Relaxed surfaces of LiTe3 (Im-3m)

Miller indices refer to the conventional cell with roughly a = 6.1 Å. A slab's termination, or an adsorbate's site, needn't be the most stable one. Unless it was free, the lattice is the bulk crystal's, which may come from another functional.

A (100) slab (5 Li and 15 Te atoms), relaxed in r2SCAN+rVV10:
20
Lattice="6.0987 0 0 0 6.0987 0 0 0 26.4574" pbc="T T F"
Te 3.049 3.049 7.03
Te 3.049 0 7.19
Te 0 3.049 7.19
Li 0 0 7.36
Te 3.049 0 10.081
Te 0 3.049 10.081
Li 3.049 3.049 10.11
Te 0 0 10.23
Li 0 0 13.229
Te 3.049 0 13.229
Te 0 3.049 13.229
Te 3.049 3.049 13.229
Te 0 0 16.228
Li 3.049 3.049 16.348
Te 3.049 0 16.376
Te 0 3.049 16.376
Li 0 0 19.097
Te 3.049 0 19.268
Te 0 3.049 19.268
Te 3.049 3.049 19.428

A (310) slab (14 Li and 42 Te atoms), relaxed in r2SCAN+rVV10:
56
Lattice="6.0987 0 0 0 19.2859 0 0 0 27.7601" pbc="T T F"
Te 3.049 2.981 6.988
Te 0 2.823 7.086
Te 3.049 5.559 8.093
Te 0 15.285 8.1
Li 0 5.604 8.275
Li 3.049 15.45 8.441
Te 0 18.188 8.824
Te 3.049 8.679 8.992
Te 3.049 18.261 9.034
Te 0 8.56 9.1
Te 0 1.825 9.714
Li 3.049 1.948 9.827
Te 3.049 11.371 10.163
Li 0 11.279 10.341
Te 0 14.373 10.823
Te 3.049 4.77 10.898
Te 0 4.831 11.04
Te 3.049 14.331 11.008
Te 3.049 17.527 11.708
Te 0 7.576 11.888
Li 3.049 7.659 11.883
Li 0 17.526 11.851
Te 3.049 10.567 12.825
Te 0 0.994 12.905
Te 3.049 0.965 12.864
Te 0 10.604 13.134
Li 0 3.857 13.88
Te 3.049 3.857 13.88
Te 0 13.5 13.88
Li 3.049 13.5 13.88
Te 0 16.396 14.626
Te 0 6.721 14.855
Te 3.049 6.749 14.896
Te 3.049 16.433 14.935
Te 0 0.139 15.872
Li 3.049 0.056 15.877
Li 0 9.474 15.909
Te 3.049 9.473 16.052
Te 0 2.884 16.72
Te 3.049 12.669 16.752
Te 3.049 2.944 16.862
Te 0 12.627 16.937
Li 0 15.721 17.419
Te 3.049 15.629 17.597
Li 3.049 5.766 17.933
Te 0 5.889 18.046
Te 3.049 8.739 18.726
Te 0 18.44 18.66
Te 3.049 18.321 18.768
Te 0 8.812 18.936
Li 3.049 11.55 19.319
Li 0 2.11 19.485
Te 3.049 2.155 19.668
Te 0 11.716 19.66
Te 0 4.891 20.674
Te 3.049 4.733 20.773

A (110) slab (8 Li and 24 Te atoms), relaxed in r2SCAN+rVV10:
32
Lattice="6.0987 0 0 0 8.6249 0 0 0 31.5098" pbc="T T F"
Te 0 2.053 7.099
Te 3.049 2.259 7.099
Te 0 0.09 9.111
Te 3.049 4.223 9.111
Li 3.049 0.174 9.348
Li 0 4.139 9.348
Te 0 6.373 11.345
Te 3.049 6.564 11.345
Te 0 2.092 11.402
Te 3.049 2.22 11.402
Te 3.049 0.087 13.537
Te 0 4.226 13.537
Li 3.049 4.375 13.595
Li 0 8.562 13.595
Te 3.049 2.101 15.698
Te 0 2.211 15.698
Te 3.049 6.414 15.812
Te 0 6.524 15.812
Li 3.049 0.063 17.915
Li 0 4.249 17.915
Te 3.049 4.399 17.973
Te 0 8.538 17.973
Te 0 6.405 20.108
Te 3.049 6.533 20.108
Te 0 2.06 20.165
Te 3.049 2.252 20.165
Li 3.049 4.486 22.162
Li 0 8.451 22.162
Te 0 4.402 22.398
Te 3.049 8.535 22.398
Te 0 6.365 24.411
Te 3.049 6.572 24.411

A (211) slab (12 Li and 36 Te atoms), relaxed in r2SCAN+rVV10:
48
Lattice="8.6249 0 0 0 10.5633 0 0 0 29.1988" pbc="T T F"
Te 2.066 -0.001 7.184
Te 6.559 5.281 7.184
Te 4.087 1.632 8.207
Te 4.538 6.913 8.207
Li 0.228 1.697 8.733
Li 8.397 6.978 8.733
Te 6.613 3.453 9.385
Te 2.012 8.734 9.385
Te 2.352 3.43 9.515
Te 6.272 8.711 9.515
Li 4.289 5.244 10.819
Li 4.336 10.525 10.819
Te 0.002 5.196 10.911
Te 8.623 10.478 10.911
Te 2.212 1.734 12.067
Te 6.574 1.678 12.06
Te 2.05 6.959 12.06
Te 6.412 7.015 12.067
Te 4.2 3.495 13.33
Te 4.425 8.777 13.33
Li 8.552 3.475 13.352
Li 0.073 8.757 13.352
Te 2.028 0.083 14.633
Te 2.284 5.199 14.566
Te 6.597 5.364 14.633
Te 6.341 10.481 14.566
Li 4.386 1.807 15.846
Li 4.239 7.088 15.846
Te 0.112 1.786 15.868
Te 8.512 7.068 15.868
Te 2.1 3.548 17.132
Te 6.363 3.604 17.139
Te 6.525 8.83 17.132
Te 2.262 8.886 17.139
Te 4.31 0.086 18.288
Te 4.315 5.367 18.288
Li 0.023 0.038 18.38
Li 8.602 5.32 18.38
Te 1.96 1.852 19.684
Te 6.665 7.134 19.684
Te 6.325 1.829 19.814
Te 2.3 7.11 19.814
Li 4.084 3.585 20.466
Li 4.541 8.867 20.466
Te 0.225 3.65 20.992
Te 8.4 8.932 20.992
Te 6.378 0.001 22.015
Te 2.247 5.282 22.015
